Relaxed point defects in Si2N2O (Cmc21)

Each is one defect in a periodic cell, named by the atoms that it adds and removes. Nearby atoms may have rearranged, and its site needn't be the most stable one. Unless it was free, the lattice is the bulk crystal's, which may come from another functional.

O in place of one Si atom (N32O17Si31, charge -2), loosely relaxed in r2SCAN:
80
Lattice="8.885 -5.5016 0 -8.885 -5.5016 0 0 -5.5016 -9.7122" pbc="T T T"
O -0.232 -15.198 -9.274
N -2.72 -14.452 -9.084
N -1.959 -11.685 -9.114
N 1.928 -11.695 -9.096
N 6.916 -11.694 -9.112
N -5.99 -8.901 -9.093
N -2.557 -8.918 -9.116
N 2.514 -8.949 -9.067
N -6.953 -11.707 -8.939
O -0.013 -9.845 -8.565
O -4.47 -12.525 -8.527
Si 7.369 -10.114 -8.497
Si 2.917 -12.954 -8.367
Si -2.908 -12.924 -8.356
O 4.456 -12.347 -8.392
Si -1.606 -10.157 -8.367
Si 1.571 -10.203 -8.333
Si 2.876 -7.453 -8.266
Si -2.907 -7.376 -8.342
O -7.538 -10.698 -7.944
N -2.497 -13.068 -6.688
N 2.446 -13.106 -6.683
N -6.848 -10.531 -6.656
N 1.968 -10.367 -6.659
N -1.972 -10.315 -6.693
N 7.07 -10.298 -6.734
N -2.464 -7.571 -6.686
N 2.519 -7.675 -6.609
O -0.016 -12.133 -6.156
O 4.506 -9.475 -6.12
O -4.441 -9.377 -6.136
Si -6.044 -9.116 -6.005
Si 6.092 -9.103 -5.956
O 0.009 -6.778 -6.025
Si 1.569 -11.87 -5.907
Si -1.588 -11.817 -5.937
Si 2.922 -9.17 -5.877
Si -2.87 -9.059 -5.929
Si -1.547 -6.321 -5.948
Si 1.583 -6.456 -5.848
N -1.952 -11.658 -4.268
N -6.418 -8.957 -4.272
N -2.478 -8.91 -4.262
N 6.466 -8.917 -4.277
N -2.011 -6.156 -4.28
N 1.918 -11.701 -4.225
N 2.525 -8.984 -4.217
N 1.992 -6.231 -4.204
O 0.017 -4.437 -3.759
O 0.003 -9.853 -3.663
O -4.482 -7.137 -3.689
O 4.477 -7.145 -3.745
Si -1.587 -10.16 -3.483
Si 2.91 -7.474 -3.456
Si -2.894 -7.415 -3.499
Si 6.057 -7.426 -3.502
Si -1.563 -4.684 -3.499
Si 1.595 -4.712 -3.488
Si 1.584 -10.194 -3.424
Si -6.069 -7.445 -3.448
N -2.055 -10.324 -1.85
N 2.001 -10.291 -1.774
N -2.496 -7.562 -1.829
N 2.516 -7.565 -1.814
N 6.45 -7.56 -1.84
N -1.907 -4.815 -1.82
N 1.927 -4.811 -1.803
N -6.459 -7.519 -1.749
O -4.386 -3.886 -1.531
O 4.379 -3.832 -1.393
O 0.007 -6.648 -1.33
O -0.001 -1.08 -1.31
Si -2.933 -9.065 -1.067
Si -1.559 -6.336 -1.069
Si 1.585 -6.349 -1.052
Si -2.863 -3.561 -1.101
Si 2.959 -9.06 -0.988
Si 7.316 -6.278 -1.046
Si 2.818 -3.542 -1.045
Si -7.355 -6.192 -0.921

O in place of one Si atom (N32O17Si31, charge -4), loosely relaxed in r2SCAN:
80
Lattice="8.885 -5.5016 0 -8.885 -5.5016 0 0 -5.5016 -9.7122" pbc="T T T"
O -0.123 -15.474 -9.331
N -2.565 -14.442 -9.121
N -1.932 -11.671 -9.124
N 1.885 -11.737 -9.107
N 6.861 -11.715 -9.148
N 2.59 -9.077 -9.101
N -6.096 -8.946 -9.065
N -2.562 -8.926 -9.127
N 1.816 -6.458 -8.944
O -4.425 -12.596 -8.629
O -0.006 -9.833 -8.556
O 4.413 -12.404 -8.471
Si 7.443 -10.181 -8.527
Si -2.86 -12.935 -8.385
Si -1.597 -10.144 -8.37
Si -2.947 -7.389 -8.359
Si 2.861 -12.995 -8.349
Si 1.586 -10.236 -8.344
Si 2.925 -7.568 -8.33
O 1.592 -5.623 -7.805
N 7.084 -10.314 -6.771
N -2.473 -13.072 -6.712
N -2 -10.301 -6.699
N 1.956 -10.324 -6.654
N -2.535 -7.558 -6.69
N 2.516 -13.014 -6.626
N 2.62 -7.625 -6.646
O -4.507 -9.406 -6.186
O -0.007 -6.866 -6.157
O -0.011 -12.081 -6.137
O 4.518 -9.488 -6.146
Si 1.557 -6.245 -6.15
Si 6.105 -9.122 -5.985
Si -1.508 -6.345 -5.983
Si -1.594 -11.806 -5.945
Si 1.588 -11.819 -5.871
Si -2.943 -9.054 -5.944
Si 2.927 -9.115 -5.885
Si -6.064 -8.985 -5.78
N 1.599 -4.585 -5.735
N -1.999 -11.649 -4.286
N -2.544 -8.883 -4.269
N 6.466 -8.918 -4.305
N 1.876 -6.385 -4.252
N -1.915 -6.141 -4.299
N 1.902 -11.688 -4.181
N 2.55 -9.039 -4.212
N -6.13 -8.821 -4.042
O 4.438 -7.172 -3.773
Si 1.653 -4.706 -3.845
O -0.034 -9.84 -3.692
O -4.412 -6.87 -3.576
O 0.049 -4.281 -3.627
Si -1.626 -10.145 -3.508
Si 2.841 -7.489 -3.487
Si 6.009 -7.438 -3.53
Si -2.86 -7.345 -3.499
Si -1.495 -4.646 -3.511
Si 1.555 -10.184 -3.411
Si -5.986 -7.319 -3.317
N -2.067 -10.331 -1.874
N 6.386 -7.574 -1.862
N 1.993 -4.837 -1.919
N -2.426 -7.56 -1.845
N 2.521 -7.593 -1.811
N -1.94 -4.814 -1.842
N 1.929 -10.299 -1.75
N -6.442 -7.47 -1.663
O -4.432 -3.934 -1.465
O 4.421 -3.764 -1.38
O -0.055 -1.138 -1.397
O 0.026 -6.617 -1.342
Si -2.896 -9.047 -1.087
Si -1.528 -6.31 -1.086
Si 1.623 -6.306 -1.119
Si 7.282 -6.3 -1.079
Si -2.901 -3.58 -1.111
Si 2.811 -3.579 -1.115
Si 2.896 -9.074 -0.963
Si -7.444 -6.206 -0.871

O in place of one Si atom (N32O17Si31, charge -6), loosely relaxed in r2SCAN:
80
Lattice="8.885 -5.5016 0 -8.885 -5.5016 0 0 -5.5016 -9.7122" pbc="T T T"
N -1.986 -11.716 -9.106
N 2.039 -11.729 -9.068
N -5.983 -8.941 -9.078
N -2.463 -8.925 -9.1
N 1.7 -6.398 -9.09
N 7.101 -11.666 -9.038
N 2.601 -9.005 -9.048
N 6.071 -8.972 -9
O 0.041 -9.945 -8.599
O -4.535 -12.448 -8.507
O 4.56 -12.418 -8.452
Si 7.547 -9.897 -8.478
Si -1.562 -10.202 -8.377
Si -2.996 -12.952 -8.337
Si 3.004 -13.01 -8.334
Si 1.649 -10.227 -8.343
Si 2.756 -7.371 -8.339
Si -2.764 -7.344 -8.348
O -0.196 -14.472 -7.966
N -2.565 -13.075 -6.66
N 6.892 -10.372 -6.665
N -1.916 -10.35 -6.705
N 1.964 -10.35 -6.653
N -2.401 -7.6 -6.684
N 2.598 -13.065 -6.629
N 2.476 -7.614 -6.633
N -6.925 -10.354 -6.46
O -4.389 -9.385 -6.155
O 0.037 -12.132 -6.138
Si -1.557 -11.889 -5.977
O 4.441 -9.414 -6.027
Si -2.827 -9.077 -5.963
O 0.019 -6.741 -6.03
Si 1.629 -11.878 -5.911
Si -6.019 -9.147 -5.941
Si 2.858 -9.089 -5.888
Si 6.055 -9.13 -5.92
Si -1.537 -6.305 -5.933
Si 1.596 -6.301 -5.894
N -1.94 -11.743 -4.335
N -2.431 -8.926 -4.31
N 1.979 -11.713 -4.225
N 2.449 -8.983 -4.216
N -6.282 -8.948 -4.198
N 6.469 -8.946 -4.23
N 1.955 -6.27 -4.153
N -1.914 -6.194 -4.225
O 4.474 -7.211 -3.71
O 0.083 -4.379 -3.655
O -0.041 -9.938 -3.597
O -4.381 -7.099 -3.629
Si -1.663 -10.255 -3.533
Si -2.793 -7.461 -3.465
Si -1.506 -4.693 -3.475
Si 1.682 -4.713 -3.478
Si 1.567 -10.229 -3.408
Si -5.977 -7.451 -3.435
Si 2.886 -7.495 -3.445
Si 6.076 -7.437 -3.434
N -2.473 -10.552 -2.111
N 2.059 -10.353 -1.786
N -2.313 -7.651 -1.833
N -6.435 -7.59 -1.807
N 2.546 -7.627 -1.789
N 6.518 -7.573 -1.791
N -1.871 -4.855 -1.795
N 2.068 -4.854 -1.786
O 0.008 -1.046 -1.554
O -4.329 -3.93 -1.469
O 4.506 -3.677 -1.336
O 0.088 -6.604 -1.235
Si -2.79 -3.553 -1.084
Si -2.694 -9.186 -1.01
Si 2.991 -9.13 -0.962
Si -1.503 -6.372 -1.039
Si 1.685 -6.367 -1.02
Si -7.347 -6.323 -0.982
Si 7.42 -6.039 -1.023
Si 2.946 -3.549 -1.027
O -0.994 -9.835 -0.542

O in place of one Si atom (N32O17Si31, charge +1, atomic moments summing to 0.7 μB), loosely relaxed in r2SCAN:
80
Lattice="8.885 -5.5016 0 -8.885 -5.5016 0 0 -5.5016 -9.7122" pbc="T T T"
N -2.572 -14.42 -9.102
N -1.954 -11.671 -9.108
N 1.917 -11.672 -9.115
N 6.963 -11.673 -9.073
N -5.929 -8.856 -9.135
N -2.542 -8.916 -9.109
N 2.468 -8.935 -9.093
N -6.956 -11.713 -8.899
O -0.199 -14.982 -8.847
O -4.454 -12.585 -8.57
O -0.03 -9.82 -8.569
O 4.473 -12.418 -8.529
Si 7.271 -10.145 -8.354
Si -2.867 -12.895 -8.335
Si 2.915 -12.841 -8.349
Si -1.606 -10.156 -8.349
Si 1.53 -10.184 -8.333
Si -2.871 -7.4 -8.337
O -7.143 -10.526 -8.169
Si 2.924 -7.529 -8.249
N -6.855 -10.532 -6.79
N -2.524 -13.07 -6.665
N 2.445 -13.096 -6.713
N 1.945 -10.369 -6.668
N -1.973 -10.323 -6.679
N 6.974 -10.317 -6.673
N -2.512 -7.574 -6.668
N 2.513 -7.685 -6.619
O -0.031 -12.166 -6.164
O -4.464 -9.419 -6.188
O -0.019 -6.706 -6.167
O 4.469 -9.478 -6.145
Si -6.027 -9.084 -5.995
Si 1.532 -11.862 -5.908
Si -1.596 -11.824 -5.915
Si 2.901 -9.189 -5.869
Si -2.888 -9.084 -5.92
Si 6.035 -9.087 -5.905
Si 1.546 -6.483 -5.904
Si -1.593 -6.336 -5.915
N -6.436 -8.941 -4.311
N 1.96 -6.19 -4.283
N -1.942 -11.667 -4.243
N 1.913 -11.69 -4.231
N 2.517 -8.967 -4.213
N -2.516 -8.931 -4.25
N 6.403 -8.921 -4.239
N -1.977 -6.18 -4.25
O -0.007 -4.39 -3.78
O -0.005 -9.83 -3.686
O -4.479 -7.131 -3.726
O 4.462 -7.095 -3.747
Si -1.586 -10.16 -3.484
Si 1.56 -10.179 -3.452
Si -6.053 -7.433 -3.486
Si -2.896 -7.422 -3.493
Si 2.897 -7.425 -3.512
Si 6.036 -7.412 -3.484
Si -1.577 -4.678 -3.494
Si 1.56 -4.685 -3.519
N 2.497 -7.545 -1.856
N -1.975 -10.308 -1.815
N 1.966 -10.287 -1.762
N -2.516 -7.554 -1.821
N -6.417 -7.532 -1.775
N 6.433 -7.543 -1.815
N -1.911 -4.807 -1.815
N 1.93 -4.807 -1.841
O -4.388 -3.871 -1.474
O -0.002 -6.66 -1.325
O 4.41 -3.88 -1.3
O 0.015 -1.098 -1.21
Si -2.899 -9.061 -1.084
Si 2.952 -9.035 -1.118
Si -1.569 -6.324 -1.069
Si 1.565 -6.325 -1.082
Si -2.839 -3.557 -1.089
Si 2.837 -3.567 -1.063
Si -7.319 -6.258 -1.004
Si 7.312 -6.291 -1.037

O in place of one Si atom (N32O17Si31, charge -1, atomic moments summing to 0.8 μB), loosely relaxed in r2SCAN:
80
Lattice="8.885 -5.5016 0 -8.885 -5.5016 0 0 -5.5016 -9.7122" pbc="T T T"
N -2.701 -14.453 -9.081
N -1.965 -11.683 -9.106
N 1.927 -11.698 -9.107
N 6.958 -11.675 -9.088
N 2.499 -8.951 -9.084
N -5.929 -8.877 -9.125
N -2.554 -8.912 -9.109
O -0.179 -15.053 -8.961
N 1.889 -6.256 -8.926
O -0.019 -9.845 -8.575
O -4.47 -12.528 -8.529
Si 2.93 -12.919 -8.363
O 4.472 -12.347 -8.439
Si -1.608 -10.159 -8.358
Si 7.341 -10.103 -8.412
Si -2.901 -12.922 -8.343
Si 1.556 -10.207 -8.339
Si 2.894 -7.488 -8.261
Si -2.885 -7.371 -8.337
O -7.223 -10.5 -8.125
N -2.514 -13.07 -6.672
N 2.457 -13.114 -6.694
N -6.845 -10.529 -6.731
N 1.955 -10.378 -6.668
N -1.963 -10.319 -6.683
N 7.005 -10.307 -6.693
N -2.489 -7.576 -6.673
N 2.509 -7.688 -6.615
O -0.021 -12.158 -6.15
O 4.478 -9.475 -6.121
O -4.443 -9.412 -6.147
O -0.013 -6.741 -6.112
Si -6.03 -9.118 -5.996
Si 1.558 -11.88 -5.911
Si -1.59 -11.825 -5.924
Si 2.901 -9.184 -5.874
Si -2.872 -9.073 -5.92
Si 6.054 -9.096 -5.926
Si 1.559 -6.465 -5.896
Si -1.578 -6.324 -5.933
N -1.953 -11.663 -4.252
N -6.426 -8.965 -4.29
N -2.486 -8.922 -4.251
N 6.429 -8.92 -4.251
N -1.996 -6.171 -4.26
N 1.967 -6.219 -4.255
N 1.921 -11.708 -4.23
N 2.512 -8.985 -4.215
O 0.002 -4.415 -3.77
O 0.004 -9.857 -3.659
O -4.481 -7.148 -3.704
O 4.458 -7.122 -3.747
Si -1.583 -10.164 -3.472
Si -6.063 -7.455 -3.469
Si 2.891 -7.46 -3.485
Si -2.894 -7.424 -3.489
Si 6.037 -7.418 -3.491
Si -1.574 -4.683 -3.492
Si 1.572 -4.711 -3.504
Si 1.579 -10.203 -3.43
N -2.011 -10.31 -1.819
N 1.997 -10.311 -1.765
N -2.515 -7.562 -1.816
N 2.497 -7.571 -1.835
N -6.452 -7.547 -1.77
N 6.431 -7.549 -1.825
N -1.903 -4.812 -1.811
N 1.921 -4.826 -1.823
O -4.38 -3.886 -1.537
O 4.386 -3.867 -1.384
O -0.006 -6.667 -1.325
O 0.001 -1.082 -1.286
Si -2.932 -9.068 -1.059
Si 1.569 -6.356 -1.064
Si -1.57 -6.336 -1.062
Si -2.855 -3.56 -1.093
Si 2.824 -3.571 -1.061
Si 2.966 -9.062 -1.042
Si 7.311 -6.287 -1.036
Si -7.336 -6.247 -0.96

O in place of one Si atom (N32O17Si31, charge -3, atomic moments summing to 0.8 μB), loosely relaxed in r2SCAN:
80
Lattice="8.885 -5.5016 0 -8.885 -5.5016 0 0 -5.5016 -9.7122" pbc="T T T"
O -0.146 -15.027 -9.089
N -2.712 -14.423 -9.075
N 1.921 -11.744 -9.073
N -1.949 -11.64 -9.109
N 6.9 -11.615 -9.131
N -6.008 -8.955 -9.076
N 2.616 -9.029 -9.058
N -2.516 -8.868 -9.116
N 1.776 -6.467 -9.08
O -4.469 -12.464 -8.6
O 0.029 -9.831 -8.586
Si 7.428 -10.054 -8.461
Si -2.904 -12.887 -8.369
O 4.449 -12.377 -8.421
Si -1.57 -10.114 -8.366
Si 2.911 -13.016 -8.33
Si 1.609 -10.234 -8.332
Si 2.921 -7.499 -8.284
Si -2.893 -7.324 -8.343
O 0.736 -6.379 -8.261
N -2.511 -13.032 -6.692
N -1.941 -10.274 -6.691
N 7.06 -10.281 -6.719
N -2.451 -7.527 -6.688
N 2.511 -13.076 -6.631
N 1.967 -10.344 -6.649
N 2.549 -7.616 -6.628
N -6.992 -10.335 -6.481
O -0.008 -12.118 -6.142
O 4.505 -9.446 -6.127
O -4.427 -9.344 -6.128
Si 6.091 -9.081 -5.956
Si 1.591 -11.864 -5.904
Si -1.58 -11.788 -5.939
Si -6.065 -9.14 -5.932
Si 2.915 -9.116 -5.891
Si -2.87 -9.018 -5.933
O 0.002 -6.804 -5.892
Si -1.518 -6.296 -5.923
Si 1.57 -6.311 -5.93
N -1.965 -11.626 -4.267
N -2.465 -8.866 -4.259
N 6.471 -8.881 -4.275
N -2.002 -6.106 -4.259
N 1.922 -11.708 -4.213
N 2.543 -8.986 -4.223
N -6.325 -8.943 -4.184
N 1.946 -6.259 -4.186
O 4.455 -7.133 -3.751
O 0.016 -9.842 -3.691
O -4.451 -7.054 -3.681
O 0.045 -4.365 -3.721
Si -1.575 -10.124 -3.492
Si 2.875 -7.463 -3.463
Si -6.02 -7.442 -3.454
Si -2.872 -7.368 -3.491
Si 6.031 -7.397 -3.508
Si 1.629 -4.721 -3.508
Si -1.531 -4.637 -3.493
Si 1.599 -10.189 -3.45
N -2.012 -10.278 -1.847
N 1.997 -10.325 -1.792
N -6.418 -7.554 -1.772
N 2.519 -7.602 -1.804
N -2.49 -7.524 -1.816
N 6.394 -7.526 -1.834
N -1.884 -4.77 -1.81
N 1.946 -4.839 -1.793
O -4.389 -3.929 -1.497
O 4.42 -3.842 -1.418
O -0.041 -1.1 -1.386
O 0.012 -6.643 -1.322
Si -2.908 -9.033 -1.056
Si -7.371 -6.289 -1.071
Si -1.543 -6.298 -1.063
Si 7.288 -6.258 -1.06
Si 2.855 -3.586 -1.056
Si -2.872 -3.542 -1.089
Si 2.945 -9.09 -0.966
Si 1.598 -6.375 -1.04

O in place of one Si atom (N32O17Si31, charge -5, atomic moments summing to 0.8 μB), loosely relaxed in r2SCAN:
80
Lattice="8.885 -5.5016 0 -8.885 -5.5016 0 0 -5.5016 -9.7122" pbc="T T T"
N -1.96 -11.723 -9.101
N 2.02 -11.714 -9.065
N 7.046 -11.726 -9.058
N -2.482 -8.95 -9.1
N -6.056 -8.934 -9.075
N 1.704 -6.376 -9.081
N 2.6 -8.991 -9.045
N 6.095 -8.954 -8.977
O 0.037 -9.923 -8.591
O -4.532 -12.435 -8.511
O 4.534 -12.438 -8.467
Si 7.42 -10.054 -8.501
Si -1.558 -10.202 -8.366
Si 2.974 -13.001 -8.336
Si -2.999 -12.924 -8.33
Si 1.644 -10.209 -8.338
Si -2.809 -7.398 -8.341
Si 2.756 -7.36 -8.338
O -0.07 -14.824 -8.073
N -2.515 -13.082 -6.673
N 6.958 -10.351 -6.692
N -1.926 -10.344 -6.695
N -2.435 -7.596 -6.673
N 2.583 -13.054 -6.631
N 1.965 -10.327 -6.647
N 2.502 -7.583 -6.626
N 1.85 -4.796 -6.429
O 0.042 -12.146 -6.169
O -4.421 -9.408 -6.163
O 4.463 -9.415 -6.054
Si -1.547 -11.871 -5.967
Si -2.859 -9.085 -5.952
O 0.02 -6.766 -6.04
Si 1.633 -11.855 -5.908
Si -6.045 -9.129 -5.933
Si 2.875 -9.072 -5.891
Si 6.067 -9.12 -5.924
Si -1.53 -6.326 -5.933
Si 1.589 -6.291 -5.89
N -1.922 -11.734 -4.323
N -2.449 -8.927 -4.301
N 1.975 -11.698 -4.225
N 2.472 -8.971 -4.219
N -6.281 -8.929 -4.192
N 6.484 -8.947 -4.242
N 1.975 -6.254 -4.161
N -1.92 -6.186 -4.238
O 4.491 -7.202 -3.712
O -0.029 -9.91 -3.607
O -4.381 -7.077 -3.624
O 0.086 -4.38 -3.649
Si -1.641 -10.238 -3.532
Si -2.801 -7.453 -3.463
Si -1.498 -4.693 -3.475
Si 1.688 -4.7 -3.481
Si 1.578 -10.211 -3.411
Si 2.901 -7.482 -3.446
Si -5.976 -7.431 -3.431
Si 6.088 -7.439 -3.445
N -2.406 -10.529 -2.076
N 2.051 -10.341 -1.787
N -6.42 -7.575 -1.8
N -2.305 -7.645 -1.829
N 2.551 -7.609 -1.79
N 6.525 -7.578 -1.798
N -1.884 -4.854 -1.801
N 2.076 -4.838 -1.789
O 0.016 -1.058 -1.545
O -4.343 -3.912 -1.448
O 4.516 -3.678 -1.311
O 0.093 -6.594 -1.243
Si -2.801 -3.559 -1.085
Si -2.698 -9.164 -1.002
Si 2.972 -9.116 -0.962
Si -1.496 -6.361 -1.044
Si -7.339 -6.311 -0.978
Si 1.69 -6.348 -1.025
Si 7.418 -6.102 -1.036
Si 2.948 -3.538 -1.023
O -0.963 -9.828 -0.481

N in place of one Si atom (N33O16Si31, charge +1), loosely relaxed in r2SCAN:
80
Lattice="8.885 -5.5016 0 -8.885 -5.5016 0 0 -5.5016 -9.7122" pbc="T T T"
N -2.546 -14.434 -9.099
N -1.929 -11.683 -9.107
N 1.934 -11.727 -9.095
N 6.825 -11.658 -9.089
N -2.475 -8.935 -9.101
N 2.46 -8.896 -9.104
N -6.775 -11.502 -8.999
N -6.366 -9.177 -8.972
O -0.01 -15.319 -8.758
O 4.375 -12.785 -8.605
O -4.417 -12.568 -8.59
O 0.009 -9.862 -8.593
Si -2.837 -12.929 -8.352
Si 7.376 -10.143 -8.375
Si 2.813 -12.966 -8.293
N -6.759 -10.301 -8.317
Si -1.567 -10.179 -8.349
Si 1.566 -10.185 -8.335
Si 2.943 -7.452 -8.304
Si -2.892 -7.436 -8.348
N -6.735 -10.371 -6.959
N -2.52 -13.054 -6.671
N 2.447 -13.075 -6.651
N -1.94 -10.31 -6.675
N 1.947 -10.333 -6.667
N 6.953 -10.289 -6.683
N -2.505 -7.555 -6.677
N 2.512 -7.601 -6.671
O -0.027 -12.149 -6.158
O -4.428 -9.391 -6.181
O 4.445 -9.417 -6.154
O 0.008 -6.566 -6.226
Si 1.576 -6.364 -5.994
Si -1.6 -11.822 -5.913
Si 1.527 -11.821 -5.897
Si -2.842 -9.064 -5.918
Si 2.883 -9.112 -5.896
Si 6.025 -9.072 -5.927
Si -5.969 -9.035 -5.927
Si -1.59 -6.29 -5.945
N -6.423 -8.928 -4.274
N -1.958 -6.181 -4.265
N 1.975 -6.147 -4.325
N -1.967 -11.677 -4.243
N 1.918 -11.673 -4.236
N -2.515 -8.929 -4.245
N 2.476 -8.929 -4.236
N 6.376 -8.926 -4.246
O -0.031 -9.839 -3.727
O -4.472 -7.109 -3.717
O 4.43 -7.098 -3.695
O -0.014 -4.363 -3.735
Si -1.607 -10.174 -3.479
Si 1.532 -10.163 -3.494
Si -6.046 -7.402 -3.47
Si -2.884 -7.418 -3.495
Si 2.863 -7.42 -3.489
Si 6.014 -7.422 -3.48
Si -1.597 -4.674 -3.498
Si 1.553 -4.674 -3.501
N -1.979 -10.328 -1.815
N 1.911 -10.313 -1.82
N -2.503 -7.569 -1.827
N 2.474 -7.597 -1.784
N 6.396 -7.576 -1.812
N -6.438 -7.525 -1.778
N -1.974 -4.826 -1.829
N 1.953 -4.827 -1.829
O -0.008 -6.629 -1.337
O 4.415 -3.861 -1.319
O -4.456 -3.914 -1.231
Si -2.884 -9.071 -1.055
Si 2.857 -9.132 -1.075
Si -1.585 -6.331 -1.072
Si 1.553 -6.329 -1.063
Si -2.859 -3.579 -1.052
Si 2.849 -3.555 -1.071
O -0.016 -1.154 -1.117
Si -7.356 -6.254 -1.006
Si 7.268 -6.314 -1.014

N in place of one Si atom (N33O16Si31, charge -1), loosely relaxed in r2SCAN:
80
Lattice="8.885 -5.5016 0 -8.885 -5.5016 0 0 -5.5016 -9.7122" pbc="T T T"
N -2.309 -14.454 -9.088
N 2.751 -14.338 -9.118
N -1.947 -11.678 -9.097
N 7.011 -11.713 -9.077
N 1.937 -11.613 -9.135
N -2.58 -8.918 -9.096
N 2.442 -8.882 -9.109
N -6.889 -11.579 -9
O 0.229 -15.495 -8.572
O -4.399 -12.725 -8.604
O 4.476 -12.332 -8.499
O -0.051 -9.808 -8.547
Si 2.909 -12.88 -8.414
Si 1.539 -10.139 -8.357
Si -2.809 -12.961 -8.341
Si -1.629 -10.151 -8.34
Si 7.453 -10.236 -8.313
Si -2.906 -7.384 -8.327
Si 2.891 -7.411 -8.321
N 1.093 -5.447 -7.962
N 1.759 -4.93 -6.768
N -2.461 -13.101 -6.667
N 2.468 -13.025 -6.727
N -2.026 -10.334 -6.675
N 1.948 -10.294 -6.689
N -2.547 -7.597 -6.652
N 2.514 -7.582 -6.665
N 7.03 -10.361 -6.643
O -0.008 -12.096 -6.187
O -4.544 -9.444 -6.187
O 4.482 -9.428 -6.165
Si -6.145 -9.086 -6.102
Si -1.579 -11.821 -5.921
Si 1.575 -11.804 -5.944
Si -2.974 -9.106 -5.916
Si 2.9 -9.092 -5.923
Si 6.061 -9.112 -5.914
O -0.053 -6.868 -5.927
Si -1.601 -6.4 -5.862
Si 1.504 -6.408 -5.906
N -6.5 -8.907 -4.359
N 1.928 -11.65 -4.26
N 2.512 -8.921 -4.261
N 2.002 -6.166 -4.279
N -1.922 -11.688 -4.245
N -2.55 -8.96 -4.241
N 6.417 -8.939 -4.242
N -2.045 -6.189 -4.217
O -0.004 -9.816 -3.714
O -4.493 -7.168 -3.713
O 4.479 -7.101 -3.746
O -0.02 -4.446 -3.735
Si -1.574 -10.172 -3.491
Si 1.583 -10.142 -3.474
Si -2.923 -7.455 -3.463
Si -6.086 -7.429 -3.519
Si 2.898 -7.411 -3.504
Si 6.044 -7.43 -3.488
Si -1.594 -4.702 -3.471
Si 1.578 -4.674 -3.535
N 2.499 -7.525 -1.858
N 1.976 -4.774 -1.86
N -1.954 -10.337 -1.818
N 1.966 -10.256 -1.811
N -2.487 -7.583 -1.8
N 6.441 -7.57 -1.819
N -6.398 -7.514 -1.8
N -1.944 -4.816 -1.796
O -4.423 -3.865 -1.492
O 0.01 -6.613 -1.328
O 0.041 -1.093 -1.252
O 4.461 -3.862 -1.19
Si -1.561 -6.324 -1.057
Si 1.596 -6.294 -1.089
Si -2.894 -3.569 -1.076
Si 2.863 -3.533 -1.055
Si -2.828 -9.092 -1.026
Si 2.914 -9.014 -1.012
Si 7.345 -6.332 -1.047
Si -7.282 -6.21 -0.996

N in place of one Si atom (N33O16Si31, charge -3), loosely relaxed in r2SCAN:
80
Lattice="8.885 -5.5016 0 -8.885 -5.5016 0 0 -5.5016 -9.7122" pbc="T T T"
O -0.09 -15.388 -9.448
N -2.467 -14.446 -9.102
N 2.712 -14.381 -9.11
N -1.958 -11.686 -9.132
N 1.922 -11.66 -9.103
N 6.93 -11.706 -9.135
N -2.542 -8.925 -9.131
N 2.475 -8.926 -9.091
N 1.805 -6.118 -8.761
O -4.449 -12.62 -8.617
O 4.451 -12.418 -8.507
Si 7.498 -10.202 -8.484
O -0.023 -9.845 -8.543
Si -2.877 -12.947 -8.376
Si 2.876 -12.933 -8.371
Si -1.604 -10.167 -8.374
Si -2.907 -7.391 -8.36
Si 1.579 -10.164 -8.335
Si 2.846 -7.427 -8.327
N 1.069 -5.694 -7.61
N -2.461 -13.088 -6.708
N 2.494 -13.023 -6.678
N -2.005 -10.328 -6.71
N 1.976 -10.31 -6.658
N 7.16 -10.336 -6.744
N -2.488 -7.573 -6.705
N 2.6 -7.626 -6.626
N 1.813 -4.829 -6.516
O 0.011 -12.09 -6.171
O -4.484 -9.376 -6.2
O 4.543 -9.496 -6.148
Si -1.568 -11.819 -5.955
Si -6.098 -9.071 -5.994
Si -2.919 -9.071 -5.952
Si 6.129 -9.133 -5.983
Si 1.515 -6.409 -5.977
Si 1.604 -11.81 -5.886
Si 2.953 -9.121 -5.881
Si -1.515 -6.387 -5.91
O -0.033 -6.987 -5.755
N -1.936 -11.672 -4.288
N -6.41 -8.934 -4.288
N -2.492 -8.927 -4.287
N 6.486 -8.933 -4.305
N -2.048 -6.147 -4.278
N 1.939 -11.682 -4.205
N 2.555 -8.991 -4.198
N 1.989 -6.234 -4.248
O 4.495 -7.155 -3.774
O -4.464 -7.129 -3.832
O 0.021 -4.438 -3.756
O 0.007 -9.858 -3.669
Si -1.579 -10.164 -3.514
Si -2.917 -7.423 -3.522
Si 2.901 -7.435 -3.497
Si 6.065 -7.445 -3.544
Si -1.546 -4.698 -3.513
Si 1.622 -4.715 -3.534
Si 1.594 -10.2 -3.387
Si -6.038 -7.457 -3.421
N -2.044 -10.349 -1.88
N 6.475 -7.602 -1.878
N -6.267 -7.561 -1.803
N -2.517 -7.588 -1.842
N 2.59 -7.486 -1.823
N -1.913 -4.837 -1.834
N 1.931 -4.798 -1.834
N 1.898 -10.159 -1.696
O -4.392 -3.875 -1.482
O 0.016 -6.679 -1.322
O 4.429 -3.999 -1.186
O 0.017 -0.982 -1.235
Si -2.904 -9.105 -1.059
Si -1.558 -6.359 -1.089
Si 1.604 -6.303 -1.075
Si 7.296 -6.32 -1.094
Si -2.85 -3.587 -1.109
Si 2.845 -3.511 -1.083
Si 2.96 -8.977 -1.003
Si -7.866 -5.431 -0.435
